Relaxed point defects in Ge4Se9 (Pca21)

Each is one defect in a periodic cell, named by the atoms that it adds and removes. Nearby atoms may have rearranged, and its site needn't be the most stable one. Unless it was free, the lattice is the bulk crystal's, which may come from another functional.

One interstitial Se atom (Ge32Se73, charge +4), loosely relaxed in r2SCAN+rVV10:
105
Lattice="0 7.0306 -12.0865 0 -7.0306 -12.0865 -17.8403 0 0" pbc="T T T"
Se -3.816 -0.449 -20.62
Se -12.732 0.352 -20.549
Se -15.876 -1.178 -20.299
Se -6.989 1.235 -20.205
Se -17.254 1.849 -20.198
Ge -3.262 1.379 -19.283
Ge -11.868 -1.36 -19.136
Ge -4.064 -2.159 -18.96
Ge -12.873 2.123 -18.996
Se -9.657 -1.146 -18.372
Se -0.813 1.168 -18.436
Se -6.3 -2.379 -18.32
Ge -15.193 -2.247 -18.209
Ge -0.696 -1.435 -18.183
Ge -6.375 2.307 -18.167
Se -15.215 2.376 -18.226
Ge -9.645 1.221 -18.14
Se -13.237 -1.441 -17.213
Se -4.325 1.482 -17.215
Se -2.66 -1.892 -17.033
Se -11.585 2.078 -17.03
Se -16.851 -1.656 -16.597
Se -7.987 1.741 -16.52
Se -14.063 0.367 -14.467
Se -5.678 -3.766 -14.397
Se -14.693 -3.279 -14.396
Se -5.087 -0.393 -14.41
Se -5.699 3.242 -14.442
Se -14.663 3.743 -14.404
Se -10.873 -1.268 -14.187
Se -8.751 4.75 -14.168
Se -10.861 5.814 -14.164
Se -8.742 -2.278 -14.139
Se -1.939 1.157 -14.111
Se -17.68 2.265 -14.122
Se -1.959 -5.884 -13.95
Se -17.728 -4.715 -13.964
Ge -5.928 -5.697 -13.049
Ge -14.845 -1.345 -13.037
Ge -5.896 1.353 -13.025
Ge -14.797 5.658 -13.022
Ge -13.809 -4.877 -12.877
Ge -13.787 2.125 -12.887
Ge -4.869 4.859 -12.903
Ge -4.895 -2.154 -12.83
Se -11.504 2.343 -12.355
Se -2.581 4.646 -12.359
Se -8.153 -5.881 -12.313
Se -11.551 -4.667 -12.27
Se -17.071 -1.159 -12.277
Se -8.136 1.178 -12.32
Se -17.042 5.824 -12.293
Se -2.583 -2.368 -12.234
Ge -11.494 -2.277 -12.117
Ge -8.179 -1.19 -12.076
Ge -17.077 1.217 -12.063
Ge -2.58 2.274 -12.104
Ge -11.466 4.725 -12.13
Ge -8.16 5.802 -12.1
Ge -17.049 -5.882 -12.007
Ge -2.681 -4.716 -12.02
Se -4.668 -5.506 -11.058
Se -13.481 -1.455 -11.139
Se -4.572 1.514 -11.091
Se -13.457 5.513 -11.109
Se -15.155 2.058 -10.959
Se -6.253 4.921 -10.995
Se -15.175 -4.954 -10.915
Se -6.288 -2.071 -10.938
Se -9.869 -1.688 -10.493
Se -0.925 1.729 -10.475
Se -9.825 5.264 -10.504
Se -1.045 -5.749 -10.406
Se -3.217 -3.701 -8.475
Se -12.166 -3.229 -8.403
Se -3.746 -0.371 -8.438
Se -12.76 0.34 -8.378
Se -3.102 3.291 -8.358
Se -12.019 3.736 -8.405
Se -0.157 4.784 -8.253
Se -0.132 -2.144 -8.177
Se -15.775 -1.32 -8.163
Se -9.08 -4.704 -8.098
Se -6.95 1.19 -8.064
Se -9.05 2.285 -8.066
Ge -11.902 -1.349 -6.965
Ge -3.013 1.351 -6.994
Ge -4.06 -2.119 -6.872
Ge -12.896 2.164 -6.858
Se -15.218 2.442 -6.462
Se -6.323 -2.343 -6.292
Se -0.753 1.145 -6.295
Se -9.694 -1.153 -6.198
Ge -15.246 -2.207 -6
Ge -0.76 -1.193 -5.969
Ge -9.654 1.235 -6.003
Ge -6.331 2.252 -6.031
Se -2.644 -2.165 -4.968
Se -13.232 -1.565 -5.015
Se -4.29 1.518 -5.046
Se -11.596 2.081 -4.901
Se -16.929 -1.771 -4.417
Se -7.98 1.743 -4.399
Se -5.086 -0.375 -2.354
Se -14.076 0.381 -2.345

One interstitial Se atom (Ge32Se73, charge -2), loosely relaxed in r2SCAN+rVV10:
105
Lattice="0 7.0306 -12.0865 0 -7.0306 -12.0865 -17.8403 0 0" pbc="T T T"
Se -3.678 -0.321 -20.486
Se -13.055 0.317 -20.254
Se -0.174 -2.302 -20.155
Se -15.836 -1.332 -20.155
Se -7.118 1.183 -20.206
Ge -3.987 -2.065 -18.961
Ge -11.998 -1.384 -19.008
Ge -2.845 1.326 -18.912
Se -6.276 -2.318 -18.394
Se -9.782 -0.958 -18.38
Ge -13.933 1.659 -18.429
Ge -6.496 2.276 -18.262
Ge -9.965 1.434 -18.231
Ge -15.223 -2.458 -18.129
Ge -0.638 -1.222 -18.076
Se -0.373 1.161 -18.131
Se -4.533 1.477 -17.192
Se -11.944 2.167 -17.086
Se -2.65 -1.942 -17.014
Se -13.217 -1.803 -17.048
Se -15.644 1.114 -16.98
Se -8.262 2.011 -16.64
Se -16.975 -2.235 -16.542
Se -5.009 -0.375 -14.45
Se -14.538 3.647 -14.456
Se -5.703 -3.752 -14.402
Se -5.665 3.276 -14.424
Se -14.68 -3.329 -14.326
Se -13.782 0.19 -14.244
Se -10.846 5.782 -14.152
Se -17.705 -4.835 -14.149
Se -8.763 -2.356 -14.112
Se -1.899 1.238 -14.128
Se -17.616 2.295 -14.107
Se -8.722 4.728 -14.086
Se -10.896 -1.281 -14.03
Ge -5.852 1.346 -13.061
Ge -14.772 5.581 -13.098
Ge -5.886 -5.665 -13.02
Ge -13.771 -5.006 -12.913
Ge -4.836 -2.149 -12.872
Ge -14.769 -1.453 -12.86
Ge -4.888 4.878 -12.853
Ge -13.711 2.099 -12.845
Se -17.049 5.728 -12.47
Se -8.097 1.142 -12.393
Se -8.128 -5.847 -12.318
Se -11.488 -4.777 -12.344
Se -2.553 -2.441 -12.329
Se -17.046 -1.151 -12.322
Se -2.603 4.679 -12.272
Se -11.451 2.395 -12.228
Ge -17.103 -5.97 -12.137
Ge -2.574 -4.828 -12.092
Ge -8.156 -1.236 -12.094
Ge -17.041 1.221 -12.051
Ge -2.546 2.294 -12.09
Ge -11.47 4.78 -12.081
Ge -8.155 5.847 -12.051
Ge -11.475 -2.402 -11.992
Se -4.587 -5.532 -11.071
Se -4.544 1.494 -11.111
Se -13.482 5.56 -11.127
Se -15.185 -5.152 -11.022
Se -6.215 -2.051 -10.968
Se -13.506 -1.803 -10.91
Se -15.117 2.063 -10.947
Se -6.256 4.973 -10.93
Se -0.911 -5.443 -10.508
Se -0.887 1.758 -10.469
Se -9.852 5.408 -10.457
Se -9.769 -1.818 -10.444
Se -11.743 -3.382 -8.471
Se -12.435 0.361 -8.526
Se -12.01 3.761 -8.363
Se -3.094 -3.809 -8.335
Se -0.307 -1.888 -8.323
Se -16.169 -0.589 -8.297
Se -3.781 -0.334 -8.345
Se -3.186 3.267 -8.344
Se -9.351 -4.554 -8.208
Se -6.867 1.22 -8.078
Se -9.001 2.267 -8.07
Se -15.059 -3.899 -7.842
Ge -11.765 -1.478 -7.16
Ge -4.016 -2.202 -6.873
Ge -2.991 1.387 -6.923
Ge -12.825 2.054 -6.92
Ge -15.278 -1.971 -6.554
Se -6.31 -2.355 -6.4
Se -15.122 2.212 -6.391
Se -9.624 -1.199 -6.154
Ge -0.774 -1.17 -6.086
Se -0.802 1.22 -6.064
Ge -6.286 2.336 -6.057
Ge -9.596 1.17 -6.027
Se -13.349 -1.358 -5.373
Se -4.319 1.57 -5.008
Se -11.502 2.067 -4.956
Se -2.639 -2.09 -4.942
Se -16.831 -1.903 -4.727
Se -7.931 1.752 -4.44
Se -13.99 0.281 -2.431
Se -5.105 -0.376 -2.334
Se -1.99 1.134 -2.058

One interstitial Se atom (Ge32Se73, charge +1, atomic moments summing to 0.7 μB), loosely relaxed in r2SCAN+rVV10:
105
Lattice="0 7.0306 -12.0865 0 -7.0306 -12.0865 -17.8403 0 0" pbc="T T T"
Se -12.795 0.363 -20.485
Se -3.817 -0.452 -20.422
Se -0.158 -2.316 -20.146
Se -15.913 -1.194 -20.144
Se -6.952 1.298 -20.146
Ge -11.927 -1.319 -19.05
Ge -3.046 1.283 -19.021
Ge -12.921 2.177 -18.963
Ge -4.044 -2.232 -18.882
Se -15.209 2.639 -18.456
Se -9.676 -1.104 -18.379
Se -6.3 -2.447 -18.261
Se -0.842 1.05 -18.184
Ge -15.248 -2.257 -18.116
Ge -0.776 -1.318 -18.065
Ge -9.659 1.273 -18.135
Ge -6.314 2.38 -18.125
Se -13.249 -1.485 -17.116
Se -4.352 1.53 -17.092
Se -2.663 -2.251 -16.974
Se -11.606 2.075 -17.011
Se -16.915 -1.789 -16.488
Se -8.01 1.862 -16.534
Se -5.711 -3.831 -14.44
Se -14.683 -3.296 -14.402
Se -5.096 -0.453 -14.442
Se -14.083 0.34 -14.413
Se -5.74 3.197 -14.389
Se -14.633 3.712 -14.435
Se -8.782 -2.384 -14.152
Se -10.888 -1.3 -14.179
Se -17.784 -4.766 -14.121
Se -1.972 1.138 -14.118
Se -17.715 2.239 -14.123
Se -8.8 4.649 -14.113
Se -10.895 5.75 -14.142
Ge -5.966 -5.752 -13.081
Ge -14.832 5.631 -13.068
Ge -14.854 -1.393 -13.004
Ge -5.92 1.267 -13.035
Ge -13.855 -4.933 -12.888
Ge -4.903 -2.229 -12.877
Ge -13.824 2.119 -12.863
Ge -4.925 4.821 -12.859
Se -8.209 -5.926 -12.386
Se -8.171 1.085 -12.363
Se -17.091 5.78 -12.411
Se -11.586 -4.725 -12.278
Se -2.625 -2.494 -12.276
Se -17.089 -1.185 -12.258
Se -11.561 2.335 -12.25
Se -2.653 4.596 -12.277
Ge -17.151 -5.921 -12.132
Ge -2.686 -4.875 -12.142
Ge -11.521 -2.339 -12.135
Ge -8.192 -1.283 -12.115
Ge -17.118 1.192 -12.064
Ge -2.629 2.215 -12.097
Ge -11.533 4.721 -12.094
Ge -8.214 5.769 -12.088
Se -4.667 -5.656 -11.13
Se -13.494 -1.544 -11.103
Se -4.599 1.381 -11.098
Se -13.531 5.526 -11.119
Se -15.279 -5.01 -10.997
Se -6.293 -2.14 -10.976
Se -15.222 2.089 -10.957
Se -6.316 4.909 -10.954
Se -1.089 -5.692 -10.558
Se -9.872 -1.769 -10.52
Se -0.948 1.743 -10.474
Se -9.892 5.306 -10.482
Se -17.539 -3.786 -8.508
Se -3.415 -0.517 -8.47
Se -3.366 -3.943 -8.424
Se -12.005 -3.277 -8.401
Se -3.287 3.208 -8.393
Se -17.712 -1.523 -8.342
Se -12.697 0.364 -8.335
Se -12.093 3.774 -8.333
Se -7.014 1.25 -8.161
Se -9.067 -4.67 -8.092
Se -15.336 -0.729 -8.124
Se -9.11 2.345 -8.089
Ge -11.755 -1.395 -6.994
Ge -3.015 1.316 -7.032
Ge -3.857 -2.221 -6.887
Ge -12.934 2.19 -6.776
Se -9.521 -1.138 -6.366
Se -15.219 2.391 -6.257
Se -6.107 -2.265 -6.165
Ge -15.043 -2.004 -6.107
Se -0.818 1.343 -6.135
Ge -6.354 2.206 -6.095
Ge -0.596 -0.997 -6.013
Ge -9.645 1.23 -6.04
Se -4.416 1.238 -5.162
Se -2.316 -2.287 -5.072
Se -13.018 -1.505 -5.023
Se -11.544 2.047 -4.878
Se -16.694 -1.451 -4.504
Se -7.969 1.684 -4.442
Se -5.157 -0.467 -2.37
Se -14.072 0.343 -2.386
Se -2.033 1.152 -2.111

One interstitial Se atom (Ge32Se73, charge +3, atomic moments summing to 0.7 μB), loosely relaxed in r2SCAN+rVV10:
105
Lattice="0 7.0306 -12.0865 0 -7.0306 -12.0865 -17.8403 0 0" pbc="T T T"
Se -17.582 1.87 -20.681
Se -3.874 -0.422 -20.633
Se -12.746 0.331 -20.505
Se -15.754 -1.298 -20.3
Se -6.998 1.301 -20.213
Ge -3.264 1.398 -19.303
Ge -11.875 -1.372 -19.091
Ge -4.057 -2.109 -18.952
Ge -12.936 2.124 -18.967
Se -0.82 1.175 -18.697
Se -9.639 -1.129 -18.398
Se -15.249 2.421 -18.382
Se -6.285 -2.321 -18.265
Ge -0.647 -1.378 -18.317
Ge -15.168 -2.316 -18.211
Ge -9.666 1.245 -18.151
Ge -6.365 2.369 -18.184
Se -13.222 -1.516 -17.163
Se -4.327 1.508 -17.236
Se -2.596 -1.823 -17.088
Se -11.615 2.03 -17.018
Se -16.854 -1.611 -16.666
Se -7.993 1.814 -16.553
Se -14.602 3.683 -14.457
Se -5.72 -3.765 -14.367
Se -14.781 -3.318 -14.375
Se -5.113 -0.402 -14.416
Se -14.066 0.293 -14.431
Se -5.659 3.232 -14.432
Se -8.714 4.721 -14.163
Se -10.836 5.764 -14.165
Se -8.793 -2.306 -14.097
Se -10.91 -1.25 -14.145
Se -1.949 1.159 -14.105
Se -17.684 2.247 -14.114
Se -17.749 -4.731 -13.961
Se -1.985 -5.913 -13.923
Ge -14.748 5.601 -13.087
Ge -5.961 -5.707 -13.034
Ge -14.874 -1.391 -12.991
Ge -5.902 1.347 -13.02
Ge -13.813 -4.908 -12.898
Ge -13.789 2.08 -12.889
Ge -4.874 4.845 -12.871
Ge -4.937 -2.142 -12.816
Se -17.037 5.721 -12.439
Se -8.173 -5.921 -12.284
Se -11.559 -4.676 -12.286
Se -2.601 -2.349 -12.271
Se -8.146 1.187 -12.326
Se -11.506 2.283 -12.346
Se -2.594 4.629 -12.302
Se -17.103 -1.168 -12.249
Ge -17.016 -6.006 -12.095
Ge -11.529 -2.282 -12.092
Ge -8.211 -1.182 -12.067
Ge -2.583 2.251 -12.084
Ge -11.461 4.665 -12.145
Ge -8.166 5.758 -12.084
Ge -2.734 -4.686 -12.044
Ge -17.086 1.207 -12.05
Se -13.544 -1.557 -11.076
Se -4.564 1.446 -11.089
Se -13.451 5.473 -11.146
Se -4.697 -5.476 -11.046
Se -15.166 2.065 -10.963
Se -6.256 4.897 -10.967
Se -15.183 -5.103 -10.929
Se -6.31 -2.037 -10.914
Se -1.099 -5.973 -10.502
Se -9.896 -1.675 -10.477
Se -0.923 1.734 -10.459
Se -9.834 5.208 -10.502
Se -3.277 -3.667 -8.484
Se -12.073 -3.276 -8.376
Se -12.681 0.343 -8.373
Se -12.07 3.73 -8.37
Se -3.593 -0.321 -8.349
Se -3.136 3.304 -8.339
Se -0.049 4.675 -8.288
Se -0.146 -1.728 -8.184
Se -9.108 -4.658 -8.104
Se -15.742 -1.08 -8.117
Se -9.048 2.292 -8.059
Se -6.92 1.262 -8.05
Ge -11.846 -1.378 -6.971
Ge -2.974 1.437 -6.891
Ge -3.985 -2.089 -6.824
Ge -12.907 2.132 -6.819
Se -15.205 2.339 -6.268
Se -6.254 -2.274 -6.242
Se -9.634 -1.159 -6.209
Ge -15.21 -2.219 -6.052
Ge -9.637 1.223 -5.999
Se -0.786 1.318 -5.988
Ge -6.333 2.314 -6.004
Ge -0.71 -1.049 -5.916
Se -13.206 -1.53 -5.048
Se -4.322 1.554 -4.994
Se -2.557 -2.149 -4.939
Se -11.556 2.072 -4.893
Se -16.853 -1.707 -4.429
Se -7.979 1.77 -4.393
Se -14.072 0.363 -2.385
Se -5.072 -0.38 -2.321

One interstitial Se atom (Ge32Se73, charge -1, atomic moments summing to 0.7 μB), loosely relaxed in r2SCAN+rVV10:
105
Lattice="0 7.0306 -12.0865 0 -7.0306 -12.0865 -17.8403 0 0" pbc="T T T"
Se -3.663 -0.419 -20.524
Se -7.1 1.263 -20.269
Se -0.097 -2.27 -20.15
Se -12.895 0.395 -20.154
Se -15.823 -1.196 -20.067
Ge -4.001 -2.16 -18.96
Ge -11.932 -1.389 -18.961
Ge -2.998 1.296 -19.04
Se -6.29 -2.358 -18.422
Se -9.723 -0.981 -18.259
Ge -13.569 1.725 -18.282
Ge -6.445 2.32 -18.289
Se -0.776 1.127 -18.208
Ge -9.839 1.413 -18.196
Ge -15.222 -2.378 -18.071
Ge -0.719 -1.264 -18.075
Se -4.497 1.445 -17.237
Se -2.667 -2.13 -17.016
Se -13.181 -1.784 -17.009
Se -11.671 2.315 -16.977
Se -15.345 1.298 -16.884
Se -8.118 1.963 -16.632
Se -16.968 -2.02 -16.481
Se -5.075 -0.406 -14.474
Se -5.723 3.235 -14.451
Se -14.57 3.744 -14.454
Se -5.723 -3.782 -14.434
Se -14.657 -3.307 -14.312
Se -13.937 0.252 -14.309
Se -1.938 1.171 -14.16
Se -10.887 5.779 -14.16
Se -17.693 -4.803 -14.145
Se -8.763 -2.381 -14.112
Se -17.666 2.245 -14.138
Se -8.779 4.697 -14.137
Se -10.89 -1.328 -14.031
Ge -5.909 -5.704 -13.064
Ge -5.895 1.316 -13.072
Ge -14.791 5.62 -13.027
Ge -13.792 -4.966 -12.851
Ge -4.857 -2.18 -12.904
Ge -14.784 -1.432 -12.857
Ge -13.788 2.146 -12.876
Ge -4.903 4.846 -12.911
Se -8.154 -5.889 -12.374
Se -8.129 1.105 -12.369
Se -2.619 4.634 -12.351
Se -17.054 5.781 -12.376
Se -2.576 -2.442 -12.35
Se -11.517 2.371 -12.282
Se -11.517 -4.788 -12.249
Se -17.05 -1.177 -12.237
Ge -17.112 -5.913 -12.111
Ge -2.589 -4.826 -12.135
Ge -8.163 -1.27 -12.08
Ge -17.078 1.202 -12.069
Ge -2.577 2.252 -12.135
Ge -11.504 4.755 -12.098
Ge -8.181 5.804 -12.106
Ge -11.465 -2.408 -11.975
Se -4.587 -5.592 -11.13
Se -4.569 1.465 -11.138
Se -13.472 5.576 -11.078
Se -15.218 -5.075 -10.967
Se -6.211 -2.079 -10.985
Se -15.176 2.09 -10.964
Se -6.274 4.939 -10.991
Se -13.482 -1.727 -10.924
Se -0.948 -5.403 -10.514
Se -0.926 1.749 -10.496
Se -9.851 5.337 -10.493
Se -9.765 -1.824 -10.421
Se -12.551 0.412 -8.52
Se -3.106 -3.824 -8.36
Se -11.821 -3.346 -8.446
Se -3.7 -0.389 -8.43
Se -3.191 3.232 -8.396
Se -0.165 -1.997 -8.26
Se -16.036 -0.669 -8.27
Se -12.017 3.791 -8.349
Se -9.283 -4.565 -8.18
Se -6.93 1.228 -8.155
Se -9.039 2.309 -8.119
Se -15.212 -4.071 -7.48
Ge -11.781 -1.427 -7.197
Ge -2.986 1.344 -6.991
Ge -3.97 -2.173 -6.886
Ge -12.867 2.101 -6.895
Se -6.255 -2.323 -6.366
Ge -15.224 -1.942 -6.412
Se -15.167 2.294 -6.368
Se -9.599 -1.169 -6.301
Se -0.784 1.207 -6.16
Ge -0.715 -1.171 -6.081
Ge -9.612 1.182 -6.083
Ge -6.314 2.289 -6.122
Se -13.249 -1.36 -5.305
Se -4.358 1.457 -5.097
Se -2.585 -2.122 -4.968
Se -11.5 2.048 -4.963
Se -16.788 -1.732 -4.622
Se -7.944 1.74 -4.492
Se -5.138 -0.411 -2.388
Se -14.03 0.324 -2.362
Se -1.966 1.154 -2.094

Ge in place of one Se atom (Ge33Se71, charge +2), loosely relaxed in r2SCAN+rVV10:
104
Lattice="0 7.0306 -12.0865 0 -7.0306 -12.0865 -17.8403 0 0" pbc="T T T"
Se -3.796 -0.375 -20.47
Se -12.691 0.31 -20.44
Se -0.204 -2.301 -20.202
Se -15.933 -1.225 -20.203
Se -6.925 1.161 -20.162
Se -9.07 2.152 -20.183
Ge -11.916 -1.441 -19.042
Ge -3.014 1.333 -19.027
Ge -4.06 -2.173 -18.939
Ge -12.954 2.104 -18.904
Se -6.343 -2.4 -18.397
Se -15.25 2.318 -18.411
Se -9.705 -1.231 -18.26
Se -0.78 1.127 -18.3
Ge -15.295 -2.34 -18.201
Ge -0.786 -1.248 -18.131
Ge -9.668 1.152 -18.091
Ge -6.334 2.255 -18.124
Se -13.334 -1.512 -17.159
Se -4.352 1.467 -17.105
Se -2.701 -2.095 -17.009
Se -11.568 2.065 -16.998
Se -16.947 -1.834 -16.56
Se -8 1.718 -16.513
Se -14.674 -3.375 -14.593
Se -5.551 -3.794 -14.43
Se -5.462 -0.37 -14.447
Se -5.736 3.304 -14.363
Se -14.003 0.334 -14.347
Se -14.877 3.777 -14.277
Se -1.897 -5.348 -14.2
Se -17.488 -4.778 -14.229
Se -8.853 -1.974 -14.206
Se -11.004 -0.998 -14.156
Se -2.004 1.203 -14.173
Se -17.732 2.258 -14.115
Se -8.658 4.848 -14.149
Ge -14.949 -1.488 -13.176
Ge -13.565 -4.95 -13.069
Ge -5.783 -5.653 -12.984
Se -11.197 -4.658 -12.996
Ge -6.02 1.406 -12.983
Ge -14.864 5.777 -12.978
Ge -5.033 -2.077 -12.866
Ge -13.876 2.179 -12.812
Ge -4.82 4.878 -12.821
Se -17.164 -1.253 -12.44
Se -11.568 2.432 -12.382
Ge -11.485 -2.41 -12.278
Se -7.992 -5.824 -12.161
Se -2.759 -2.052 -12.213
Se -2.559 4.585 -12.229
Ge -11.458 4.818 -12.152
Ge -2.505 -4.409 -12.057
Ge -17.149 1.131 -12.082
Se -8.207 1.281 -12.092
Ge -2.612 2.197 -12.102
Ge -8.298 -1.097 -12.047
Ge -8.094 5.855 -12.046
Ge -16.778 -5.307 -11.916
Se -16.911 6.329 -11.917
Se -13.723 -2.099 -11.184
Se -4.399 -5.443 -11.093
Se -4.601 1.392 -11.115
Se -13.423 5.658 -11.135
Se -6.454 -2.14 -10.984
Se -15.224 1.895 -10.901
Se -6.201 4.971 -10.914
Ge -14.525 -4.613 -10.793
Se -0.775 -4.795 -10.504
Se -10.028 -1.71 -10.541
Se -0.997 1.536 -10.483
Se -9.804 5.282 -10.513
Se -12.748 0.285 -8.473
Se -12.067 -3.353 -8.381
Se -3.79 -0.408 -8.377
Se -3.2 3.244 -8.375
Se -12.094 3.731 -8.41
Se -3.203 -3.778 -8.309
Se -0.221 -2.266 -8.075
Se -15.924 -1.24 -8.121
Se -6.974 1.162 -8.104
Se -9.088 2.227 -8.125
Ge -11.934 -1.401 -7.029
Ge -3.022 1.338 -6.981
Ge -12.979 2.085 -6.935
Ge -4.043 -2.156 -6.788
Se -15.264 2.315 -6.39
Se -9.703 -1.195 -6.294
Se -6.327 -2.392 -6.246
Se -0.798 1.169 -6.207
Ge -15.28 -2.325 -6.097
Ge -9.682 1.182 -6.058
Ge -6.373 2.248 -6.074
Ge -0.765 -1.207 -6.004
Se -13.271 -1.575 -5.108
Se -4.391 1.436 -5.077
Se -11.634 2.024 -4.997
Se -2.663 -2.073 -4.874
Se -16.905 -1.763 -4.454
Se -8.033 1.74 -4.45
Se -14.036 0.296 -2.477
Se -5.01 -0.365 -2.297
Se -10.791 -1.145 -2.09

Ge in place of one Se atom (Ge33Se71, charge +4), loosely relaxed in r2SCAN+rVV10:
104
Lattice="0 7.0306 -12.0865 0 -7.0306 -12.0865 -17.8403 0 0" pbc="T T T"
Se -3.76 -0.432 -20.547
Se -15.845 -1.195 -20.15
Se -12.875 0.468 -20.229
Se -7.018 1.19 -20.219
Se -9.096 2.302 -20.109
Ge -2.945 1.253 -19.102
Ge -3.965 -2.211 -18.991
Ge -11.928 -1.33 -18.99
Ge -12.905 2.22 -18.624
Se -6.257 -2.446 -18.531
Se -0.703 1.066 -18.403
Se -9.697 -1.151 -18.276
Ge -6.287 2.218 -18.198
Ge -15.232 -2.322 -18.147
Ge -0.708 -1.298 -18.133
Ge -9.602 1.21 -18.049
Se -15.171 2.647 -17.628
Se -4.316 1.393 -17.205
Se -13.244 -1.613 -17.072
Se -2.635 -2.131 -17.038
Se -11.435 2.146 -16.819
Se -16.892 -1.84 -16.521
Se -7.868 1.648 -16.511
Ge -15.703 3.686 -15.077
Se -14.003 0.499 -14.602
Se -17.609 2.308 -14.595
Se -14.648 -3.396 -14.468
Se -5.818 3.351 -14.438
Se -5.723 -3.601 -14.337
Se -10.771 -1.288 -14.269
Se -4.816 -0.198 -14.218
Se -8.782 4.722 -14.167
Se -10.921 5.751 -14.173
Se -17.831 -4.751 -14.142
Se -8.646 -2.348 -14.109
Se -2.656 0.775 -14.11
Ge -14.939 -1.333 -13.387
Ge -6.028 -5.591 -13.027
Ge -4.945 5.003 -12.952
Ge -14.868 5.673 -13.031
Ge -5.979 1.588 -12.891
Ge -13.883 -4.86 -12.747
Ge -4.801 -2.181 -12.672
Se -17.143 -1.084 -12.635
Se -2.637 4.608 -12.602
Se -8.22 1.166 -12.461
Ge -17.112 1.292 -12.47
Se -8.289 -5.811 -12.423
Ge -13.454 1.301 -12.436
Se -11.332 2.251 -12.367
Se -17.085 5.812 -12.33
Ge -11.456 -2.133 -12.177
Ge -2.766 2.276 -12.168
Ge -17.214 -5.824 -12.125
Ge -2.702 -4.871 -12.068
Se -2.545 -2.47 -12.131
Ge -8.145 -1.193 -12.066
Ge -11.497 4.676 -12.142
Ge -8.225 5.876 -12.141
Se -11.707 -4.492 -11.905
Se -13.519 -1.038 -11.382
Se -15.28 2.305 -11.322
Se -4.741 -5.491 -11.066
Se -13.589 5.216 -11.133
Se -6.293 5.075 -11.016
Se -15.356 -4.951 -10.926
Se -4.694 1.734 -10.94
Se -6.258 -1.931 -10.836
Se -0.881 1.811 -10.81
Se -1.074 -5.626 -10.504
Se -9.889 -1.581 -10.495
Se -9.888 5.317 -10.528
Se -3.669 -0.443 -8.373
Se -12.653 0.393 -8.392
Se -2.975 3.191 -8.357
Se -12.055 3.852 -8.381
Se -3.063 -3.818 -8.344
Se -12.36 -3.214 -8.205
Se -6.892 1.084 -8.12
Se -8.961 2.23 -8.141
Se -0.075 4.663 -8.088
Se -15.897 -1.211 -8.027
Se -0.062 -2.467 -7.881
Ge -2.919 1.289 -6.954
Ge -11.854 -1.281 -6.925
Ge -12.876 2.204 -6.871
Ge -3.971 -2.229 -6.829
Se -15.168 2.341 -6.351
Se -6.25 -2.425 -6.287
Se -9.612 -1.172 -6.271
Se -0.671 1.052 -6.21
Ge -9.566 1.222 -6.068
Ge -6.254 2.22 -6.123
Ge -15.099 -1.983 -5.961
Ge -0.784 -1.3 -5.93
Se -4.276 1.478 -5.061
Se -11.461 2.141 -4.975
Se -13.159 -1.192 -4.947
Se -2.658 -2.171 -4.831
Se -7.882 1.705 -4.473
Se -16.739 -1.349 -4.268
Se -5.154 -0.228 -2.387
Se -13.984 0.371 -2.257
Se -2.104 1.195 -2.08
